Relaxed surfaces of MgHfZr4N6 (C2/m)

Miller indices refer to the conventional cell with roughly a = 10.2 Å, b = 4.5 Å, c = 6.4 Å, beta = 108.4°. A slab's termination, or an adsorbate's site, needn't be the most stable one. Unless it was free, the lattice is the bulk crystal's, which may come from another functional.

A (20-1) slab (2 Hf, 2 Mg, 12 N and 8 Zr atoms), relaxed in RPBE with the first 12 atoms held:
24
Lattice="4.5792 0 0 2.2896 6.8822 0 0 0 21.9274" pbc="T T F"
N 2.29 0.047 9.79
Zr 4.579 0.078 9.779
Mg 2.29 2.323 9.811
N 4.579 2.323 9.811
N 2.29 4.598 9.832
Zr 4.579 4.568 9.843
Zr 2.29 0.031 12.11
N 2.29 2.341 12.084
Zr 4.579 2.292 12.096
Hf 2.29 4.603 12.103
N 4.579 4.603 12.103
N 2.29 6.864 12.122
N 4.579 0.038 7.417
N 2.29 2.308 7.509
N 4.579 4.642 7.472
Hf 2.29 0.039 7.657
Zr 4.579 2.322 7.654
Zr 2.29 4.629 7.659
Zr 2.29 2.244 14.304
Zr 4.579 4.629 14.278
N 2.29 0.014 14.413
Mg 4.579 0.019 14.363
N 4.579 2.338 14.427
N 2.29 4.558 14.369

A (20-1) slab (2 Hf, 2 Mg, 12 N and 8 Zr atoms), relaxed in RPBE with the first 12 atoms held:
24
Lattice="4.5792 0 0 2.2896 6.8822 0 0 0 21.9274" pbc="T T F"
N 4.579 0.038 6.167
N 4.579 4.642 6.222
N 2.29 2.308 6.259
Hf 2.29 0.039 6.407
Zr 4.579 2.322 6.404
Zr 2.29 4.629 6.409
N 2.29 0.047 8.54
Zr 4.579 0.078 8.529
Mg 2.29 2.323 8.561
N 4.579 2.323 8.561
N 2.29 4.598 8.582
Zr 4.579 4.568 8.593
Zr 2.29 0.015 10.806
Zr 4.579 2.239 10.839
Hf 2.29 4.65 10.815
N 2.29 2.339 10.877
N 4.579 4.575 10.933
N 2.29 6.867 10.894
Mg 4.579 0.009 13.118
Zr 2.29 2.236 13.054
N 2.29 4.549 13.116
Zr 4.579 4.629 13.05
N 2.29 0.008 13.161
N 4.579 2.333 13.168

A (20-1) slab (2 Hf, 2 Mg, 12 N and 8 Zr atoms), relaxed in RPBE with the first 12 atoms held:
24
Lattice="4.5792 0 0 2.2896 6.8822 0 0 0 21.9274" pbc="T T F"
N 2.29 0.014 6.264
Mg 4.579 0.019 6.314
N 4.579 2.338 6.25
N 2.29 4.558 6.309
Zr 2.29 2.244 6.373
Zr 4.579 4.629 6.399
Zr 2.29 0.031 8.567
N 2.29 2.341 8.593
Zr 4.579 2.292 8.581
Hf 2.29 4.603 8.574
N 4.579 4.603 8.574
N 2.29 6.864 8.555
Mg 2.29 2.322 10.844
Zr 4.579 4.621 10.825
N 2.29 0.088 10.918
Zr 4.579 0.056 10.864
N 4.579 2.333 10.9
N 2.29 4.567 10.865
Hf 2.29 0.056 13.03
Zr 4.579 2.332 13.023
Zr 2.29 4.636 13.021
N 2.29 2.32 13.181
N 4.579 4.65 13.204
N 4.579 0.055 13.252

A (20-1) slab with H added as an adsorbate (1 H, 4 Hf, 4 Mg, 24 N and 16 Zr atoms), relaxed in RPBE with the first 24 atoms held:
49
Lattice="2.2896 6.8822 0 -9.1584 0 0 0 0 21.9274" pbc="T T F"
N -4.579 0.038 6.167
N 0 0.038 6.167
N -4.579 4.642 6.222
N 0 4.642 6.222
N -6.869 2.308 6.259
N -2.29 2.308 6.259
Hf -6.869 0.039 6.407
Hf -2.29 0.039 6.407
Zr -4.579 2.322 6.404
Zr 0 2.322 6.404
Zr -6.869 4.629 6.409
Zr -2.29 4.629 6.409
N -6.869 0.047 8.54
N -2.29 0.047 8.54
Zr -4.579 0.078 8.529
Zr 0 0.078 8.529
Mg -6.869 2.323 8.561
N -4.579 2.323 8.561
Mg -2.29 2.323 8.561
N 0 2.323 8.561
N -6.869 4.598 8.582
Zr -4.579 4.568 8.593
N -2.29 4.598 8.582
Zr 0 4.568 8.593
Zr -6.871 0.048 10.8
Zr -2.287 0.012 10.793
Zr -4.626 2.25 10.82
Zr 0.047 2.261 10.822
Hf -6.87 4.623 10.821
Hf -2.289 4.662 10.812
N -6.869 2.335 10.856
N -2.29 2.335 10.923
N -6.866 6.877 10.891
N -2.293 6.877 10.897
N -4.58 4.592 10.959
N 0.002 4.588 10.953
N -6.869 0.013 13.125
Mg -4.575 0.008 13.119
N -2.289 0.022 13.142
Mg -0.004 0.012 13.11
Zr -2.289 2.249 13.054
N -4.572 2.347 13.117
N -0.005 2.345 13.117
N -2.29 4.545 13.118
N -6.869 4.555 13.088
Zr -4.592 4.634 13.059
Zr 0.014 4.638 13.061
Zr -6.87 2.22 13.343
H -6.866 2.339 15.272

A (20-1) slab with H added as an adsorbate (1 H, 4 Hf, 4 Mg, 24 N and 16 Zr atoms), relaxed in RPBE with the first 24 atoms held:
49
Lattice="2.2896 6.8822 0 -9.1584 0 0 0 0 21.9274" pbc="T T F"
N -6.869 0.014 6.264
Mg -4.579 0.019 6.314
N -2.29 0.014 6.264
Mg 0 0.019 6.314
N -4.579 2.338 6.25
N 0 2.338 6.25
N -6.869 4.558 6.309
N -2.29 4.558 6.309
Zr -6.869 2.244 6.373
Zr -2.29 2.244 6.373
Zr -4.579 4.629 6.399
Zr 0 4.629 6.399
Zr -6.869 0.031 8.567
Zr -2.29 0.031 8.567
N -6.869 2.341 8.593
Zr -4.579 2.292 8.581
N -2.29 2.341 8.593
Zr 0 2.292 8.581
Hf -6.869 4.603 8.574
N -4.579 4.603 8.574
Hf -2.29 4.603 8.574
N 0 4.603 8.574
N -6.869 6.864 8.555
N -2.29 6.864 8.555
Mg -6.873 2.311 10.845
Zr -4.576 4.614 10.815
Zr -0.004 4.639 10.824
N -6.87 0.07 10.925
Zr -4.521 0.054 10.851
N -2.29 0.071 10.908
Zr -0.058 0.051 10.85
N -4.577 2.321 10.911
Mg -2.286 2.295 10.865
N -0.002 2.32 10.914
N -6.87 4.57 10.887
N -2.289 4.574 10.88
Hf -6.868 0.046 13.015
Zr -4.573 2.327 13.032
Zr -0.007 2.326 13.027
Zr -6.865 4.618 13.027
Zr -2.294 4.615 13.023
N -2.288 2.329 13.146
N -9.136 0.042 13.199
N -4.601 0.047 13.198
N -6.869 2.307 13.165
N -4.58 4.641 13.199
N 0.001 4.624 13.169
Hf -2.291 0.034 13.276
H -2.29 0.035 15.196

A (20-1) slab with H added as an adsorbate (1 H, 4 Hf, 4 Mg, 24 N and 16 Zr atoms), relaxed in RPBE with the first 24 atoms held:
49
Lattice="2.2896 6.8822 0 -9.1584 0 0 0 0 21.9274" pbc="T T F"
N -6.869 0.014 6.264
Mg -4.579 0.019 6.314
N -2.29 0.014 6.264
Mg 0 0.019 6.314
N -4.579 2.338 6.25
N 0 2.338 6.25
N -6.869 4.558 6.309
N -2.29 4.558 6.309
Zr -6.869 2.244 6.373
Zr -2.29 2.244 6.373
Zr -4.579 4.629 6.399
Zr 0 4.629 6.399
Zr -6.869 0.031 8.567
Zr -2.29 0.031 8.567
N -6.869 2.341 8.593
Zr -4.579 2.292 8.581
N -2.29 2.341 8.593
Zr 0 2.292 8.581
Hf -6.869 4.603 8.574
N -4.579 4.603 8.574
Hf -2.29 4.603 8.574
N 0 4.603 8.574
N -6.869 6.864 8.555
N -2.29 6.864 8.555
Mg -2.288 2.32 10.847
Zr -4.623 4.608 10.821
Zr 0.043 4.614 10.819
Zr -4.585 0.049 10.857
Zr 0.005 0.028 10.853
N -6.873 0.07 10.919
N -2.287 0.073 10.924
Mg -6.87 2.343 10.867
N -4.583 2.321 10.908
N 0.003 2.315 10.913
N -6.869 4.585 10.859
N -2.289 4.568 10.876
Hf -6.86 0.049 13.031
Hf -2.298 0.046 13.034
Zr -4.584 2.324 13.035
Zr 0.005 2.333 13.029
Zr -2.293 4.626 13.009
N -6.872 2.296 13.147
N -4.579 0.048 13.243
N -0.001 0.054 13.198
N -2.286 2.313 13.166
N -4.571 4.639 13.172
N -0.008 4.643 13.173
Zr -6.865 4.633 13.29
H -6.867 4.58 15.23

A (20-1) slab with OH added as an adsorbate (1 H, 4 Hf, 4 Mg, 24 N, 1 O and 16 Zr atoms), relaxed in RPBE with the first 24 atoms held:
50
Lattice="2.2896 6.8822 0 -9.1584 0 0 0 0 21.9274" pbc="T T F"
N -4.579 0.038 6.167
N 0 0.038 6.167
N -4.579 4.642 6.222
N 0 4.642 6.222
N -6.869 2.308 6.259
N -2.29 2.308 6.259
Hf -6.869 0.039 6.407
Hf -2.29 0.039 6.407
Zr -4.579 2.322 6.404
Zr 0 2.322 6.404
Zr -6.869 4.629 6.409
Zr -2.29 4.629 6.409
N -6.869 0.047 8.54
N -2.29 0.047 8.54
Zr -4.579 0.078 8.529
Zr 0 0.078 8.529
Mg -6.869 2.323 8.561
N -4.579 2.323 8.561
Mg -2.29 2.323 8.561
N 0 2.323 8.561
N -6.869 4.598 8.582
Zr -4.579 4.568 8.593
N -2.29 4.598 8.582
Zr 0 4.568 8.593
Zr -6.867 0.014 10.788
Zr -2.291 0.054 10.803
Zr -4.532 2.265 10.819
Zr -0.047 2.254 10.815
Hf -2.291 4.624 10.818
Hf -6.867 4.663 10.805
N -6.869 2.337 10.924
N -2.29 2.333 10.89
N -4.577 4.59 10.946
N -2.287 6.878 10.891
N 2.286 6.879 10.896
N 0 4.598 10.955
Zr -4.575 4.643 13.048
Zr -0.003 4.641 13.048
Mg -9.153 0.011 13.1
N -6.868 0.024 13.145
Mg -4.585 0.01 13.091
N -2.29 0.007 13.118
Zr -6.868 2.249 13.052
N -4.596 2.345 13.107
N 0.019 2.349 13.106
N -2.289 4.548 13.098
N -6.869 4.551 13.123
Zr -2.291 2.239 13.412
O -2.283 2.282 15.42
H -2.367 1.638 16.133

A (20-1) slab with OH added as an adsorbate (1 H, 4 Hf, 4 Mg, 24 N, 1 O and 16 Zr atoms), relaxed in RPBE with the first 24 atoms held:
50
Lattice="2.2896 6.8822 0 -9.1584 0 0 0 0 21.9274" pbc="T T F"
N -6.869 0.014 6.264
Mg -4.579 0.019 6.314
N -2.29 0.014 6.264
Mg 0 0.019 6.314
N -4.579 2.338 6.25
N 0 2.338 6.25
N -6.869 4.558 6.309
N -2.29 4.558 6.309
Zr -6.869 2.244 6.373
Zr -2.29 2.244 6.373
Zr -4.579 4.629 6.399
Zr 0 4.629 6.399
Zr -6.869 0.031 8.567
Zr -2.29 0.031 8.567
N -6.869 2.341 8.593
Zr -4.579 2.292 8.581
N -2.29 2.341 8.593
Zr 0 2.292 8.581
Hf -6.869 4.603 8.574
N -4.579 4.603 8.574
Hf -2.29 4.603 8.574
N 0 4.603 8.574
N -6.869 6.864 8.555
N -2.29 6.864 8.555
Zr -9.104 0.054 10.85
Zr -4.632 0.05 10.846
Mg -2.293 2.313 10.839
Zr -4.583 4.643 10.818
Zr 0.003 4.619 10.813
N -6.869 0.066 10.948
N -2.289 0.074 10.926
Mg -6.865 2.287 10.866
N -4.578 2.321 10.912
N -0.001 2.323 10.906
N -6.867 4.575 10.875
N -2.292 4.569 10.884
Hf -2.289 0.046 13.012
Zr -4.584 2.33 13.017
Zr 0.003 2.337 13.02
Zr -6.876 4.608 13.009
Zr -2.283 4.616 13.018
N -6.868 2.342 13.143
N -4.561 0.043 13.195
N -0.018 0.051 13.204
N -2.29 2.308 13.169
N -4.578 4.617 13.157
N 0.001 4.643 13.203
Hf -6.867 0.038 13.351
O -6.815 0.049 15.369
H -5.24 6.851 16.011

A (20-1) slab (4 Hf, 4 Mg, 24 N and 16 Zr atoms), relaxed in RPBE with the first 24 atoms held:
48
Lattice="2.2896 6.8822 0 -9.1584 0 0 0 0 21.9274" pbc="T T F"
N -4.579 0.038 6.167
N 0 0.038 6.167
N -4.579 4.642 6.222
N 0 4.642 6.222
N -6.869 2.308 6.259
N -2.29 2.308 6.259
Hf -6.869 0.039 6.407
Hf -2.29 0.039 6.407
Zr -4.579 2.322 6.404
Zr 0 2.322 6.404
Zr -6.869 4.629 6.409
Zr -2.29 4.629 6.409
N -6.869 0.047 8.54
N -2.29 0.047 8.54
Zr -4.579 0.078 8.529
Zr 0 0.078 8.529
Mg -6.869 2.323 8.561
N -4.579 2.323 8.561
Mg -2.29 2.323 8.561
N 0 2.323 8.561
N -6.869 4.598 8.582
Zr -4.579 4.568 8.593
N -2.29 4.598 8.582
Zr 0 4.568 8.593
Zr -6.868 0.01 10.794
Zr -2.289 0.011 10.793
Zr -4.579 2.246 10.831
Zr 0 2.246 10.831
Hf -6.868 4.66 10.802
Hf -2.289 4.66 10.801
N -6.868 2.338 10.885
N -2.289 2.338 10.885
N -4.578 4.582 10.945
N 0.001 4.582 10.946
N -6.868 6.873 10.897
N -2.29 6.873 10.897
Zr -4.576 4.637 13.049
Zr 0 4.636 13.049
Mg -4.577 0.01 13.11
Mg -0.001 0.009 13.11
Zr -6.868 2.246 13.053
Zr -2.289 2.243 13.054
N -6.869 4.544 13.126
N -2.289 4.545 13.127
N -6.868 0.017 13.155
N -2.289 0.018 13.155
N -4.577 2.339 13.155
N 0.002 2.341 13.155
